Relaxed structures from a DFT study of the aqueous cleavage of the Ga-O bond of [Ga(OH)3-OSi(OH)3]⁻ (a cluster model of a silicate of Ga) by HF2⁻; 3 further explicit waters

They can include metastable forms and fragments. Learned potentials proposed many of the starting structures.

The reactants' complex (2 F, 1 Ga, 13 H, 10 O and 1 Si atoms, charge -2, singlet), relaxed in B3LYP-D4 in a continuum of water:
27
pbc="F F F"
O -0.083 -1.49 2.2
Si -0.394 0.117 2.149
O -1.92 0.423 1.628
O -0.354 0.578 3.735
O 0.703 0.912 1.274
Ga 1.408 0.873 -0.421
O 0.17 -0.032 -1.587
O 1.441 2.545 -1.201
O 2.96 -0.122 -0.328
F 0.165 -2.489 -1.59
F -2.194 0.572 -0.957
O -1.319 3.144 -1.181
O -2.444 -2.167 -1.005
O 1.743 -2.482 0.499
H 0.618 -1.854 1.59
H -2.057 0.491 0.643
H -0.685 1.464 3.944
H 0.206 -1.069 -1.602
H 1.955 3.181 -0.682
H 3.411 -0.191 -1.182
H -0.794 0.219 -1.389
H -1.688 2.236 -1.1
H -0.345 3.007 -1.194
H -1.502 -2.374 -1.212
H -2.461 -1.186 -0.987
H 2.309 -1.714 0.25
H 1.153 -2.59 -0.295

The products' complex (2 F, 1 Ga, 13 H, 10 O and 1 Si atoms, charge -2, singlet), relaxed in B3LYP-D4 in a continuum of water:
27
pbc="F F F"
O -0.812 -0.014 -1.724
Si -1.445 0.897 -0.518
O -1.114 0.212 0.936
O -0.857 2.418 -0.506
O -3.058 1.013 -0.777
Ga 2.703 0.775 -0.534
O 1.738 -0.642 -1.275
O 3.022 0.5 1.265
O 1.805 2.395 -0.666
F 4.279 0.892 -1.47
F -1.722 -2.232 0.966
O -3.923 -1.535 -0.229
O 0.774 1.21 2.696
O 0.841 -2.73 0.359
H 0.144 -0.279 -1.614
H -1.329 -0.775 1.012
H 0.142 2.472 -0.553
H -3.526 0.154 -0.614
H 3.199 -0.433 1.456
H 2.029 2.852 -1.491
H 2.165 -0.996 -2.07
H -4.643 -1.59 0.418
H -3.114 -1.876 0.251
H 1.604 0.969 2.219
H 0.066 0.871 2.104
H 1.142 -1.978 -0.197
H -0.11 -2.549 0.555

An intermediate (2 F, 1 Ga, 13 H, 10 O and 1 Si atoms, charge -2, singlet), relaxed in B3LYP-D4 in a continuum of water:
27
pbc="F F F"
O 2.654 1.158 -0.051
Si 1.294 0.714 0.76
O 0.138 1.849 0.453
O 1.734 0.722 2.342
O 0.776 -0.752 0.329
Ga -0.303 -1.436 -0.995
O -2.142 -1.181 2.022
O 0.832 -2.044 -2.325
O -1.607 -0.295 -1.633
F -2.261 1.003 0.617
F -1.17 -2.82 -0.115
O -0.174 -0.561 3.801
O -0.157 1.89 -2.41
O 2.197 0.406 -2.686
H 2.627 0.915 -1.01
H -0.821 1.549 0.556
H 1.07 0.297 2.944
H -2.212 -0.343 1.48
H 0.355 -2.302 -3.128
H -1.982 0.187 -0.855
H -1.845 -1.86 1.385
H -0.897 -0.806 3.162
H -0.609 -0.017 4.475
H -0.734 1.093 -2.276
H 0.023 2.152 -1.484
H 1.817 -0.502 -2.63
H 1.397 0.982 -2.726

An intermediate (2 F, 1 Ga, 13 H, 10 O and 1 Si atoms, charge -2, singlet), relaxed in B3LYP-D4 in a continuum of water:
27
pbc="F F F"
O -0.618 -2.875 -0.11
Si -0.841 -1.412 -0.762
O 0.523 -0.941 -1.562
O -2.149 -1.453 -1.738
O -1.158 -0.228 0.36
Ga -1.35 1.917 -0.398
O -1.669 2.276 1.395
O -2.677 1.131 -1.477
O 0.435 1.639 -0.966
F -1.513 3.682 -1.072
F 1.19 -2.842 1.651
O 0.439 -0.447 2.439
O 2.829 -1.629 -0.036
O 2.295 0.983 0.943
H 0.112 -2.94 0.596
H 0.635 0.052 -1.499
H -2.514 -0.524 -1.816
H -1.793 3.23 1.508
H -2.914 1.726 -2.203
H 0.722 2.355 -1.553
H 1.145 0.127 2.057
H -0.601 -0.26 1.201
H 0.753 -1.373 2.252
H 2.312 -2.132 0.646
H 2.153 -1.45 -0.722
H 1.637 1.274 0.262
H 2.618 0.118 0.604

An intermediate (2 F, 1 Ga, 13 H, 10 O and 1 Si atoms, charge -2, singlet), relaxed in B3LYP-D4 in a continuum of water:
27
pbc="F F F"
O 1.472 1.686 1.433
Si 0.004 0.925 1.429
O -1.171 2.015 1.779
O -0.094 -0.147 2.667
O -0.202 0.224 -0.018
Ga 1.055 -0.681 -1.126
O 1.111 -0.219 -2.938
O -1.716 1.582 -1.799
O 2.142 -1.951 -0.247
F 2.442 0.699 -0.768
F -0.263 -2.09 -1.508
O 0.768 -2.611 1.987
O -1.609 3.818 -0.232
O -1.484 -3.273 0.468
H 1.995 1.427 0.629
H -1.309 2.738 1.118
H 0.25 -1.063 2.475
H 0.491 -0.79 -3.414
H -1.183 1.579 -2.608
H 2.967 -1.512 0.004
H -0.823 4.342 -0.447
H -0.064 -2.933 1.57
H 1.34 -2.394 1.199
H -1.184 1.045 -1.153
H -1.639 3.104 -0.918
H -2.233 -2.713 0.722
H -1.063 -2.806 -0.304
